Relaxed structures: Fd-3m LuRh2(100) on R-3m MgCN2(01-12)

3 cells of LuRh2(100) on 5 of MgCN2(01-12), with [011] along [01-1-1]; the film is strained by +3.4% and −3.1% in the plane and +0.1% along its normal. The learned potential PET-MAD placed the film on the substrate, for up to three pairs of terminations. DFT then relaxed up to 6 Å on each side of the interface, with the rest of the substrate held and the rest of the film rigid, and the same atoms of each slab alone.

The interface (35 C, 21 Lu, 35 Mg, 70 N and 42 Rh atoms), relaxed in r2SCAN+rVV10:
203
Lattice="0 5.0642 0 -16.2143 0 0 0 0 44.8" pbc="T T F"
N -14.594 2.479 7.158
N -11.352 2.479 7.158
N -8.109 2.479 7.158
N -4.866 2.479 7.158
N -1.623 2.479 7.158
C -14.593 1.314 7.484
C -11.35 1.314 7.484
C -8.107 1.314 7.484
C -4.864 1.314 7.484
C -1.621 1.314 7.484
Mg -12.973 3.781 7.598
Mg -9.73 3.781 7.598
Mg -6.487 3.781 7.598
Mg -3.244 3.781 7.598
Mg -0.001 3.781 7.598
N -14.593 0.133 7.852
N -11.351 0.133 7.852
N -8.108 0.133 7.852
N -4.865 0.133 7.852
N -1.622 0.133 7.852
N -12.973 3.556 9.73
N -9.73 3.556 9.73
N -6.487 3.556 9.73
N -3.244 3.556 9.73
N -0.001 3.556 9.73
C -12.973 2.411 10.144
C -9.73 2.411 10.144
C -6.487 2.411 10.144
C -3.244 2.411 10.144
C -0.001 2.411 10.144
Mg -14.594 4.945 10.093
Mg -11.351 4.945 10.093
Mg -8.108 4.945 10.093
Mg -4.866 4.945 10.093
Mg -1.623 4.945 10.093
N -12.972 1.263 10.556
N -9.729 1.263 10.556
N -6.486 1.263 10.556
N -3.244 1.263 10.556
N -0.001 1.263 10.556
N -14.593 4.582 12.275
N -11.35 4.582 12.275
N -8.107 4.582 12.275
N -4.864 4.582 12.275
N -1.621 4.582 12.275
Mg -12.971 0.911 12.728
Mg -9.729 0.911 12.728
Mg -6.486 0.911 12.728
Mg -3.243 0.911 12.728
Mg 0 0.911 12.728
C -14.593 3.443 12.728
C -11.35 3.443 12.728
C -8.107 3.443 12.728
C -4.864 3.443 12.728
C -1.621 3.443 12.728
N -14.593 2.304 13.181
N -11.35 2.304 13.181
N -8.107 2.304 13.181
N -4.864 2.304 13.181
N -1.621 2.304 13.181
N -12.971 0.556 14.885
N -9.729 0.556 14.885
N -6.486 0.556 14.885
N -3.243 0.556 14.885
N 0 0.556 14.885
Mg -14.593 1.949 15.338
Mg -11.35 1.949 15.338
Mg -8.107 1.949 15.338
Mg -4.864 1.949 15.338
Mg -1.621 1.949 15.338
C -12.971 4.481 15.338
C -9.729 4.481 15.338
C -6.486 4.481 15.338
C -3.243 4.481 15.338
C 0 4.481 15.338
N -12.971 3.343 15.791
N -9.729 3.343 15.791
N -6.486 3.343 15.791
N -3.243 3.343 15.791
N 0 3.343 15.791
N -14.593 1.594 17.494
N -11.35 1.594 17.494
N -8.107 1.594 17.494
N -4.864 1.594 17.494
N -1.621 1.594 17.494
C -14.593 0.456 17.947
C -11.35 0.456 17.947
C -8.107 0.456 17.947
C -4.864 0.456 17.947
C -1.621 0.456 17.947
Mg -12.971 2.988 17.947
Mg -9.729 2.988 17.947
Mg -6.486 2.988 17.947
Mg -3.243 2.988 17.947
Mg 0 2.988 17.947
N -14.593 4.381 18.4
N -11.35 4.381 18.4
N -8.107 4.381 18.4
N -4.864 4.381 18.4
N -1.621 4.381 18.4
N -12.972 2.611 20.142
N -9.727 2.633 20.107
N -6.485 2.639 20.102
N -3.244 2.639 20.104
N -0.001 2.635 20.109
C -6.475 1.499 20.544
C -3.253 1.499 20.546
Mg -4.865 4.026 20.549
C -16.201 1.497 20.556
C -12.972 1.49 20.633
C -9.742 1.496 20.555
Mg -14.598 4.014 20.585
Mg -11.344 4.013 20.583
Mg -8.101 4.035 20.551
Mg -1.628 4.036 20.553
N -16.186 0.358 21.002
N -9.757 0.357 20.999
N -6.466 0.359 20.983
N -3.264 0.36 20.986
N -12.972 0.363 21.118
N -8.091 3.721 22.691
N -4.866 3.687 22.737
N -1.637 3.721 22.695
N -14.632 3.638 22.776
N -11.308 3.633 22.773
Mg -6.477 0.004 23.141
Mg -3.257 0.002 23.144
C -8.088 2.568 23.112
C -1.642 2.568 23.118
Mg -9.664 5.058 23.146
Mg -0.065 5.062 23.146
C -4.868 2.55 23.188
Mg -12.965 4.909 23.232
C -14.713 2.527 23.293
C -11.234 2.518 23.283
N -8.091 1.413 23.496
N -1.642 1.414 23.504
N -4.87 1.412 23.642
N -14.783 1.417 23.819
N -11.174 1.406 23.803
Rh -7.716 0.619 25.459
Rh -2.048 0.622 25.465
Rh -13.002 0.866 25.559
Lu -4.886 1.432 26.007
Lu -10.351 1.542 26.09
Lu -15.644 1.554 26.095
Rh -6.3 4.033 26.948
Rh -3.482 4.036 26.94
Rh -8.922 3.988 26.97
Rh -0.861 3.988 26.983
Rh -14.307 4.071 26.968
Rh -11.691 4.074 26.974
Lu -7.587 1.56 27.884
Lu -2.195 1.562 27.888
Lu -12.997 1.598 27.961
Rh -4.885 2.696 28.724
Rh -15.714 0.195 28.773
Rh -10.269 0.191 28.773
Rh -4.886 0.172 28.754
Rh -15.666 2.718 28.779
Rh -10.317 2.715 28.773
Lu -7.582 4.04 29.726
Lu -2.18 4.041 29.726
Lu -12.988 4.059 29.738
Rh -14.356 1.454 30.644
Rh -11.632 1.452 30.632
Rh -8.941 1.471 30.632
Rh -6.234 1.457 30.608
Rh -3.542 1.459 30.618
Rh -0.835 1.468 30.623
Lu -15.686 3.997 31.508
Lu -10.281 3.997 31.508
Lu -4.876 3.997 31.508
Rh -12.989 0.197 32.456
Rh -7.584 0.197 32.456
Rh -2.179 0.197 32.456
Rh -12.981 2.728 32.462
Rh -7.577 2.728 32.462
Rh -2.172 2.728 32.462
Lu -15.748 1.464 33.435
Lu -10.343 1.464 33.435
Lu -4.939 1.464 33.435
Rh -14.352 3.997 34.324
Rh -11.639 4.001 34.339
Rh -8.947 3.997 34.324
Rh -6.234 4.001 34.339
Rh -3.543 3.997 34.324
Rh -0.829 4.001 34.339
Lu -13.087 1.462 35.122
Lu -7.682 1.462 35.122
Lu -2.277 1.462 35.122
Rh -15.721 2.692 36.142
Rh -10.316 2.692 36.142
Rh -4.912 2.692 36.142
Rh -15.707 0.22 36.159
Rh -10.302 0.22 36.159
Rh -4.897 0.22 36.159
Lu -13.046 3.992 37.01
Lu -7.641 3.992 37.01
Lu -2.236 3.992 37.01
Rh -12.22 1.458 37.581
Rh -6.815 1.458 37.581
Rh -1.411 1.458 37.581

The strained slab of Fd-3m LuRh2(100) alone (21 Lu and 42 Rh atoms), relaxed in r2SCAN+rVV10:
63
Lattice="0 5.0642 0 -16.2143 0 0 0 0 25.6" pbc="T T F"
Rh -12.998 0.761 6.775
Rh -7.593 0.761 6.775
Rh -2.188 0.761 6.775
Lu -15.702 1.484 7.375
Lu -10.297 1.485 7.375
Lu -4.892 1.484 7.375
Rh -14.295 4.004 8.236
Rh -11.704 4.005 8.242
Rh -8.89 4.004 8.236
Rh -6.3 4.005 8.242
Rh -3.485 4.004 8.236
Rh -0.895 4.005 8.242
Lu -13.001 1.545 9.156
Lu -7.596 1.545 9.156
Lu -2.191 1.545 9.155
Rh -15.697 0.165 10.033
Rh -10.294 0.165 10.033
Rh -4.888 0.165 10.033
Rh -15.699 2.681 10.002
Rh -10.293 2.681 10.002
Rh -4.889 2.681 10.002
Lu -12.993 4.023 10.981
Lu -7.588 4.023 10.981
Lu -2.183 4.023 10.981
Rh -11.641 1.448 11.886
Rh -6.237 1.448 11.886
Rh -0.832 1.448 11.886
Rh -14.359 1.451 11.9
Rh -8.954 1.451 11.9
Rh -3.55 1.451 11.9
Lu -15.689 3.984 12.77
Lu -10.284 3.984 12.77
Lu -4.88 3.984 12.77
Rh -12.992 0.183 13.719
Rh -7.587 0.183 13.719
Rh -2.183 0.183 13.719
Rh -12.985 2.715 13.724
Rh -7.58 2.715 13.724
Rh -2.175 2.715 13.724
Lu -15.752 1.451 14.698
Lu -10.347 1.451 14.698
Lu -4.942 1.451 14.698
Rh -14.356 3.984 15.586
Rh -11.642 3.988 15.601
Rh -8.951 3.984 15.586
Rh -6.237 3.988 15.601
Rh -3.546 3.984 15.586
Rh -0.833 3.988 15.601
Lu -13.091 1.449 16.384
Lu -7.686 1.449 16.384
Lu -2.281 1.449 16.384
Rh -15.71 0.206 17.421
Rh -10.305 0.206 17.421
Rh -4.901 0.206 17.421
Rh -15.725 2.679 17.404
Rh -10.32 2.679 17.404
Rh -4.915 2.679 17.404
Lu -13.049 3.978 18.273
Lu -7.645 3.978 18.273
Lu -2.24 3.978 18.273
Rh -12.224 1.444 18.844
Rh -6.819 1.444 18.844
Rh -1.414 1.444 18.844

The interface (35 C, 21 Lu, 35 Mg, 70 N and 42 Rh atoms), relaxed in r2SCAN+rVV10:
203
Lattice="0 5.0642 0 -16.2143 0 0 0 0 43.2" pbc="T T F"
N -14.594 2.479 6.539
N -11.352 2.479 6.539
N -8.109 2.479 6.539
N -4.866 2.479 6.539
N -1.623 2.479 6.539
C -14.593 1.314 6.865
C -11.35 1.314 6.865
C -8.107 1.314 6.865
C -4.864 1.314 6.865
C -1.621 1.314 6.865
Mg -12.973 3.781 6.979
Mg -9.73 3.781 6.979
Mg -6.487 3.781 6.979
Mg -3.244 3.781 6.979
Mg -0.001 3.781 6.979
N -14.593 0.133 7.233
N -11.351 0.133 7.233
N -8.108 0.133 7.233
N -4.865 0.133 7.233
N -1.622 0.133 7.233
N -12.973 3.556 9.111
N -9.73 3.556 9.111
N -6.487 3.556 9.111
N -3.244 3.556 9.111
N -0.001 3.556 9.111
C -12.973 2.411 9.524
C -9.73 2.411 9.524
C -6.487 2.411 9.524
C -3.244 2.411 9.524
C -0.001 2.411 9.524
Mg -14.594 4.945 9.474
Mg -11.351 4.945 9.474
Mg -8.108 4.945 9.474
Mg -4.866 4.945 9.474
Mg -1.623 4.945 9.474
N -12.972 1.263 9.937
N -9.729 1.263 9.937
N -6.486 1.263 9.937
N -3.244 1.263 9.937
N -0.001 1.263 9.937
N -14.593 4.582 11.656
N -11.35 4.582 11.656
N -8.107 4.582 11.656
N -4.864 4.582 11.656
N -1.621 4.582 11.656
Mg -12.971 0.911 12.109
Mg -9.729 0.911 12.109
Mg -6.486 0.911 12.109
Mg -3.243 0.911 12.109
Mg 0 0.911 12.109
C -14.593 3.443 12.109
C -11.35 3.443 12.109
C -8.107 3.443 12.109
C -4.864 3.443 12.109
C -1.621 3.443 12.109
N -14.593 2.304 12.562
N -11.35 2.304 12.562
N -8.107 2.304 12.562
N -4.864 2.304 12.562
N -1.621 2.304 12.562
N -12.971 0.556 14.265
N -9.729 0.556 14.265
N -6.486 0.556 14.265
N -3.243 0.556 14.265
N 0 0.556 14.265
Mg -14.593 1.949 14.719
Mg -11.35 1.949 14.719
Mg -8.107 1.949 14.719
Mg -4.864 1.949 14.719
Mg -1.621 1.949 14.719
C -12.971 4.481 14.719
C -9.729 4.481 14.719
C -6.486 4.481 14.719
C -3.243 4.481 14.719
C 0 4.481 14.719
N -12.971 3.343 15.172
N -9.729 3.343 15.172
N -6.486 3.343 15.172
N -3.243 3.343 15.172
N 0 3.343 15.172
N -14.593 1.594 16.875
N -11.35 1.594 16.875
N -8.107 1.594 16.875
N -4.864 1.594 16.875
N -1.621 1.594 16.875
C -14.593 0.456 17.328
C -11.35 0.456 17.328
C -8.107 0.456 17.328
C -4.864 0.456 17.328
C -1.621 0.456 17.328
Mg -12.971 2.988 17.328
Mg -9.729 2.988 17.328
Mg -6.486 2.988 17.328
Mg -3.243 2.988 17.328
Mg 0 2.988 17.328
N -14.593 4.381 17.781
N -11.35 4.381 17.781
N -8.107 4.381 17.781
N -4.864 4.381 17.781
N -1.621 4.381 17.781
N -16.212 2.611 19.501
N -12.958 2.64 19.512
N -9.742 2.64 19.512
N -6.488 2.611 19.501
N -3.243 2.634 19.466
C -6.478 1.468 19.929
C -3.244 1.479 19.898
C -0.009 1.468 19.929
Mg -14.579 4.02 19.936
Mg -8.122 4.021 19.937
Mg -4.81 4.02 19.921
Mg -1.677 4.02 19.921
C -12.989 1.512 19.991
C -9.712 1.512 19.991
Mg -11.35 4.082 19.967
N -3.244 0.345 20.326
N -6.469 0.32 20.358
N -0.018 0.319 20.358
N -13.018 0.386 20.472
N -9.684 0.386 20.472
N -14.594 3.648 22.126
N -8.107 3.648 22.126
N -4.816 3.61 22.108
N -1.672 3.61 22.107
N -11.35 3.73 22.125
Mg -6.436 4.966 22.422
Mg -0.052 4.966 22.423
C -4.826 2.456 22.502
C -1.662 2.456 22.5
C -11.351 2.567 22.474
C -14.746 2.524 22.593
C -7.957 2.524 22.593
Mg -13.065 5.035 22.764
Mg -9.636 5.034 22.769
N -11.351 1.408 22.897
N -4.865 1.323 22.977
N -1.624 1.323 22.976
N -14.904 1.415 23.088
N -7.799 1.415 23.088
Mg -3.244 4.915 23.165
Lu -6.079 1.795 24.9
Lu -0.415 1.794 24.9
Lu -11.356 1.825 25.106
Rh -15.318 4.32 25.741
Rh -7.394 4.324 25.74
Rh -4.524 4.3 25.762
Rh -1.973 4.304 25.762
Rh -12.795 4.371 25.794
Rh -9.918 4.368 25.794
Lu -3.248 1.789 26.694
Lu -14.049 1.79 26.821
Lu -8.662 1.789 26.82
Rh -5.959 0.536 27.507
Rh -0.534 0.536 27.507
Rh -6.001 3.085 27.546
Rh -0.502 3.086 27.546
Rh -11.354 0.534 27.6
Rh -11.359 3.09 27.601
Lu -3.248 4.32 28.53
Lu -14.058 4.324 28.595
Lu -8.653 4.323 28.594
Rh -15.42 1.784 29.427
Rh -10.011 1.797 29.449
Rh -7.289 1.78 29.429
Rh -4.598 1.795 29.382
Rh -1.897 1.792 29.385
Rh -12.698 1.793 29.451
Lu -11.355 4.322 30.314
Lu -5.95 4.322 30.314
Lu -0.545 4.322 30.314
Rh -14.062 0.522 31.262
Rh -8.658 0.522 31.262
Rh -3.253 0.522 31.262
Rh -14.055 3.053 31.267
Rh -8.65 3.053 31.267
Rh -3.246 3.053 31.267
Lu -11.354 1.789 32.252
Lu -5.949 1.789 32.252
Lu -0.544 1.789 32.252
Rh -15.379 4.321 33.129
Rh -12.727 4.326 33.121
Rh -9.974 4.321 33.129
Rh -7.322 4.326 33.121
Rh -4.569 4.321 33.129
Rh -1.917 4.326 33.121
Lu -14.055 1.789 34.068
Lu -8.65 1.789 34.068
Lu -3.246 1.789 34.068
Rh -11.352 0.508 34.943
Rh -5.947 0.508 34.943
Rh -0.542 0.508 34.943
Rh -11.363 3.061 34.931
Rh -5.958 3.061 34.931
Rh -0.553 3.061 34.931
Lu -14.054 4.321 35.991
Lu -8.65 4.321 35.991
Lu -3.245 4.321 35.991
Rh -15.328 1.791 36.635
Rh -12.776 1.789 36.642
Rh -9.923 1.791 36.635
Rh -7.371 1.789 36.642
Rh -4.519 1.791 36.635
Rh -1.967 1.789 36.642

The strained slab of Fd-3m LuRh2(100) alone (21 Lu and 42 Rh atoms), relaxed in r2SCAN+rVV10:
63
Lattice="0 5.0642 0 -16.2143 0 0 0 0 25.6" pbc="T T F"
Lu -11.362 1.627 6.999
Lu -5.955 1.661 7
Lu -0.551 1.676 6.999
Rh -15.333 4.251 7.741
Rh -12.799 4.264 7.747
Rh -9.925 4.257 7.743
Rh -7.392 4.264 7.745
Rh -4.521 4.253 7.743
Rh -1.986 4.26 7.744
Lu -14.065 1.71 8.747
Lu -8.659 1.709 8.746
Lu -3.252 1.712 8.747
Rh -5.948 0.409 9.549
Rh -0.545 0.425 9.535
Rh -11.362 2.928 9.468
Rh -5.961 2.944 9.481
Rh -0.555 2.961 9.494
Rh -11.355 0.393 9.562
Lu -14.059 4.246 10.532
Lu -8.655 4.245 10.532
Lu -3.251 4.247 10.531
Rh -15.41 1.722 11.388
Rh -12.709 1.721 11.39
Rh -10.005 1.725 11.388
Rh -7.304 1.718 11.39
Rh -4.601 1.724 11.388
Rh -1.9 1.716 11.39
Lu -11.357 4.25 12.284
Lu -5.952 4.25 12.284
Lu -0.547 4.25 12.284
Rh -14.065 0.449 13.232
Rh -8.66 0.449 13.232
Rh -3.255 0.449 13.232
Rh -14.057 2.981 13.238
Rh -8.653 2.981 13.238
Rh -3.248 2.981 13.238
Lu -11.356 1.717 14.222
Lu -5.951 1.717 14.222
Lu -0.546 1.717 14.222
Rh -15.381 4.249 15.099
Rh -9.976 4.249 15.099
Rh -4.572 4.249 15.099
Rh -12.729 4.253 15.091
Rh -7.324 4.253 15.091
Rh -1.919 4.253 15.091
Lu -14.057 1.717 16.039
Lu -8.653 1.717 16.039
Lu -3.248 1.717 16.039
Rh -11.354 0.435 16.913
Rh -5.949 0.435 16.913
Rh -0.544 0.435 16.913
Rh -11.365 2.989 16.901
Rh -5.96 2.989 16.901
Rh -0.556 2.989 16.901
Lu -14.057 4.248 17.961
Lu -8.652 4.248 17.961
Lu -3.247 4.248 17.961
Rh -15.331 1.719 18.606
Rh -12.778 1.716 18.612
Rh -9.926 1.719 18.606
Rh -7.374 1.716 18.612
Rh -4.521 1.719 18.606
Rh -1.969 1.716 18.612

The interface (35 C, 21 Lu, 35 Mg, 70 N and 42 Rh atoms), relaxed in r2SCAN+rVV10:
203
Lattice="0 5.0642 0 -16.2143 0 0 0 0 44.8" pbc="T T F"
N -14.594 2.479 7.297
N -11.352 2.479 7.297
N -8.109 2.479 7.297
N -4.866 2.479 7.297
N -1.623 2.479 7.297
C -14.593 1.314 7.623
C -11.35 1.314 7.623
C -8.107 1.314 7.623
C -4.864 1.314 7.623
C -1.621 1.314 7.623
Mg -12.973 3.781 7.737
Mg -9.73 3.781 7.737
Mg -6.487 3.781 7.737
Mg -3.244 3.781 7.737
Mg -0.001 3.781 7.737
N -14.593 0.133 7.991
N -11.351 0.133 7.991
N -8.108 0.133 7.991
N -4.865 0.133 7.991
N -1.622 0.133 7.991
N -12.973 3.556 9.869
N -9.73 3.556 9.869
N -6.487 3.556 9.869
N -3.244 3.556 9.869
N -0.001 3.556 9.869
Mg -14.594 4.945 10.232
Mg -11.351 4.945 10.232
Mg -8.108 4.945 10.232
Mg -4.866 4.945 10.232
Mg -1.623 4.945 10.232
C -12.973 2.411 10.283
C -9.73 2.411 10.283
C -6.487 2.411 10.283
C -3.244 2.411 10.283
C -0.001 2.411 10.283
N -12.972 1.263 10.695
N -9.729 1.263 10.695
N -6.486 1.263 10.695
N -3.244 1.263 10.695
N -0.001 1.263 10.695
N -14.593 4.582 12.414
N -11.35 4.582 12.414
N -8.107 4.582 12.414
N -4.864 4.582 12.414
N -1.621 4.582 12.414
Mg -12.971 0.911 12.867
Mg -9.729 0.911 12.867
Mg -6.486 0.911 12.867
Mg -3.243 0.911 12.867
Mg 0 0.911 12.867
C -14.593 3.443 12.867
C -11.35 3.443 12.867
C -8.107 3.443 12.867
C -4.864 3.443 12.867
C -1.621 3.443 12.867
N -14.593 2.304 13.32
N -11.35 2.304 13.32
N -8.107 2.304 13.32
N -4.864 2.304 13.32
N -1.621 2.304 13.32
N -12.971 0.556 15.024
N -9.729 0.556 15.024
N -6.486 0.556 15.024
N -3.243 0.556 15.024
N 0 0.556 15.024
Mg -14.593 1.949 15.477
Mg -11.35 1.949 15.477
Mg -8.107 1.949 15.477
Mg -4.864 1.949 15.477
Mg -1.621 1.949 15.477
C -12.971 4.481 15.477
C -9.729 4.481 15.477
C -6.486 4.481 15.477
C -3.243 4.481 15.477
C 0 4.481 15.477
N -12.971 3.343 15.93
N -9.729 3.343 15.93
N -6.486 3.343 15.93
N -3.243 3.343 15.93
N 0 3.343 15.93
N -14.593 1.594 17.633
N -11.35 1.594 17.633
N -8.107 1.594 17.633
N -4.864 1.594 17.633
N -1.621 1.594 17.633
C -14.593 0.456 18.086
C -11.35 0.456 18.086
C -8.107 0.456 18.086
C -4.864 0.456 18.086
C -1.621 0.456 18.086
Mg -12.971 2.988 18.086
Mg -9.729 2.988 18.086
Mg -6.486 2.988 18.086
Mg -3.243 2.988 18.086
Mg 0 2.988 18.086
N -14.593 4.381 18.539
N -11.35 4.381 18.539
N -8.107 4.381 18.539
N -4.864 4.381 18.539
N -1.621 4.381 18.539
N -12.971 2.639 20.259
N -9.725 2.659 20.256
N -6.479 2.658 20.28
N -3.249 2.658 20.28
N -0.003 2.658 20.256
C -16.205 1.507 20.666
C -12.971 1.494 20.692
C -9.737 1.507 20.666
C -6.468 1.52 20.73
C -3.26 1.52 20.73
Mg -14.583 4.035 20.69
Mg -11.36 4.035 20.69
Mg -4.864 4.047 20.739
Mg -8.106 4.053 20.706
Mg -1.622 4.053 20.706
N -16.194 0.357 21.074
N -12.971 0.352 21.124
N -9.748 0.357 21.074
N -6.457 0.382 21.177
N -3.27 0.382 21.178
N -14.585 3.735 22.904
N -11.357 3.736 22.904
N -8.121 3.777 22.883
N -1.607 3.776 22.883
N -4.864 3.705 23.027
Mg -16.172 0.068 23.218
Mg -9.77 0.068 23.218
Mg -12.971 0.038 23.331
Mg -6.558 0.072 23.346
Mg -3.17 0.072 23.346
C -14.578 2.57 23.285
C -11.364 2.57 23.285
C -8.184 2.61 23.26
C -1.544 2.609 23.261
C -4.864 2.562 23.472
N -11.366 1.407 23.65
N -8.235 1.446 23.613
N -1.493 1.445 23.614
N -14.575 1.407 23.651
N -4.864 1.415 23.932
Rh -8.817 0.922 25.73
Rh -0.905 0.921 25.73
Rh -14.369 0.886 25.757
Rh -11.568 0.884 25.756
Rh -6.135 0.929 25.899
Rh -3.586 0.932 25.901
Lu -15.725 3.474 26.481
Lu -10.21 3.474 26.481
Lu -4.862 3.532 26.598
Rh -12.966 2.147 27.546
Rh -12.968 4.658 27.486
Rh -7.561 2.17 27.63
Rh -2.155 2.17 27.631
Rh -7.614 4.694 27.575
Rh -2.109 4.694 27.576
Lu -15.671 0.913 28.402
Lu -10.263 0.913 28.401
Lu -4.859 0.948 28.488
Rh -14.342 3.44 29.349
Rh -11.59 3.442 29.348
Rh -8.944 3.448 29.385
Rh -6.185 3.472 29.377
Rh -3.533 3.47 29.377
Rh -0.774 3.45 29.384
Lu -12.966 0.9 30.188
Lu -7.58 0.911 30.231
Lu -2.139 0.911 30.232
Rh -15.673 2.188 31.219
Rh -10.268 2.188 31.219
Rh -4.863 2.188 31.219
Rh -15.666 4.719 31.225
Rh -10.261 4.719 31.225
Rh -4.856 4.719 31.225
Lu -12.967 3.457 32.174
Lu -7.562 3.457 32.174
Lu -2.157 3.457 32.174
Rh -14.313 0.928 33.082
Rh -11.62 0.927 33.083
Rh -8.908 0.928 33.082
Rh -6.215 0.927 33.083
Rh -3.503 0.928 33.082
Rh -0.81 0.927 33.083
Lu -15.668 3.456 33.937
Lu -10.263 3.456 33.937
Lu -4.858 3.456 33.937
Rh -12.969 4.702 34.937
Rh -7.564 4.702 34.937
Rh -2.159 4.702 34.937
Rh -12.966 2.189 34.959
Rh -7.561 2.189 34.959
Rh -2.156 2.189 34.959
Lu -15.672 0.923 35.731
Lu -10.267 0.923 35.731
Lu -4.863 0.923 35.731
Rh -14.417 3.457 36.731
Rh -11.518 3.46 36.729
Rh -9.012 3.457 36.731
Rh -6.113 3.46 36.729
Rh -3.607 3.457 36.731
Rh -0.709 3.46 36.729
Lu -12.971 0.906 37.468
Lu -7.567 0.906 37.468
Lu -2.162 0.906 37.468

The strained slab of Fd-3m LuRh2(100) alone (21 Lu and 42 Rh atoms), relaxed in r2SCAN+rVV10:
63
Lattice="0 5.0642 0 -16.2143 0 0 0 0 25.6" pbc="T T F"
Rh -14.366 1.019 7.002
Rh -11.56 1.018 7.003
Rh -8.961 1.019 7.002
Rh -6.155 1.018 7.003
Rh -3.557 1.019 7.002
Rh -0.75 1.018 7.003
Lu -15.667 3.551 7.619
Lu -10.262 3.551 7.619
Lu -4.857 3.551 7.619
Rh -12.963 2.294 8.731
Rh -7.558 2.294 8.731
Rh -2.154 2.294 8.731
Rh -12.966 4.806 8.729
Rh -7.561 4.806 8.729
Rh -2.156 4.806 8.729
Lu -15.667 1.018 9.53
Lu -10.262 1.018 9.53
Lu -4.857 1.018 9.53
Rh -14.364 3.551 10.491
Rh -11.565 3.552 10.492
Rh -8.959 3.551 10.491
Rh -6.16 3.552 10.492
Rh -3.555 3.551 10.491
Rh -0.755 3.552 10.492
Lu -12.964 1.018 11.339
Lu -7.559 1.018 11.339
Lu -2.155 1.018 11.339
Rh -15.67 2.282 12.362
Rh -10.265 2.282 12.362
Rh -4.86 2.282 12.362
Rh -15.663 4.813 12.367
Rh -10.258 4.813 12.367
Rh -4.853 4.813 12.367
Lu -12.964 3.55 13.317
Lu -7.559 3.55 13.317
Lu -2.154 3.55 13.317
Rh -14.31 1.022 14.225
Rh -11.617 1.021 14.226
Rh -8.905 1.022 14.225
Rh -6.212 1.021 14.226
Rh -3.5 1.022 14.225
Rh -0.807 1.021 14.226
Lu -15.665 3.55 15.08
Lu -10.26 3.55 15.08
Lu -4.855 3.55 15.08
Rh -12.963 2.283 16.102
Rh -7.558 2.283 16.102
Rh -2.153 2.283 16.102
Rh -12.966 4.796 16.08
Rh -7.561 4.796 16.08
Rh -2.157 4.796 16.08
Lu -15.669 1.017 16.874
Lu -10.264 1.017 16.874
Lu -4.86 1.017 16.874
Rh -14.414 3.551 17.874
Rh -11.515 3.554 17.872
Rh -9.009 3.551 17.874
Rh -6.11 3.554 17.872
Rh -3.604 3.551 17.874
Rh -0.706 3.554 17.872
Lu -12.969 1 18.61
Lu -7.564 1 18.61
Lu -2.159 1 18.61
